Relaxed crystal structures

SrLaO2(O2) (Cm), relaxed in r2SCAN+rVV10:
{"group": "Cm", "cell": {"a": 6.906, "b": 4.124, "c": 6.919, "beta": 97.69}, "sites": [["Sr", "2a", 0, 0, 0], ["La", "2a", 0.3951, 0, 0.4222], ["O", "2a", 0.0493, 0, 0.377], ["O", "2a", 0.3531, 0, 0.0936], ["O", "2a", 0.6322, 0, 0.7744], ["O", "2a", 0.7689, 0, 0.6546]]}

FeMoO4 (P-1), relaxed in r2SCAN+rVV10:
{"group": "P-1", "cell": {"a": 6.825, "b": 6.906, "c": 7.062, "alpha": 77.9, "beta": 75.23, "gamma": 84.73}, "sites": [["Fe", "2i", 0.1923, 0.3192, 0.4895], ["Fe", "2i", 0.1992, 0.7106, 0.142], ["Mo", "2i", 0.242, 0.254, 0.9971], ["Mo", "2i", 0.2524, 0.7698, 0.6062], ["O", "2i", 0.1247, 0.3166, 0.7862], ["O", "2i", 0.1352, 0.6466, 0.4575], ["O", "2i", 0.1496, 0.714, 0.8708], ["O", "2i", 0.1994, 0.005, 0.1039], ["O", "2i", 0.2052, 0.3971, 0.1951], ["O", "2i", 0.22, 0.0244, 0.5223], ["O", "2i", 0.4929, 0.3078, 0.4407], ["O", "2i", 0.498, 0.7217, 0.1116]]}

MnMoO4 (C2/m), relaxed in r2SCAN+rVV10:
{"group": "C2/m", "cell": {"a": 10.436, "b": 9.42, "c": 7.121, "beta": 107.01}, "sites": [["Mn", "4g", 0, 0.1836, 0], ["Mn", "4i", 0.2059, 0, 0.3623], ["Mo", "4h", 0, 0.2487, 0.5], ["Mo", "4i", 0.2684, 0, 0.9048], ["O", "4i", 0.1415, 0, 0.0375], ["O", "4i", 0.1962, 0, 0.6476], ["O", "8j", 0.0419, 0.1523, 0.3065], ["O", "8j", 0.1363, 0.346, 0.0298], ["O", "8j", 0.14, 0.3537, 0.6092]]}
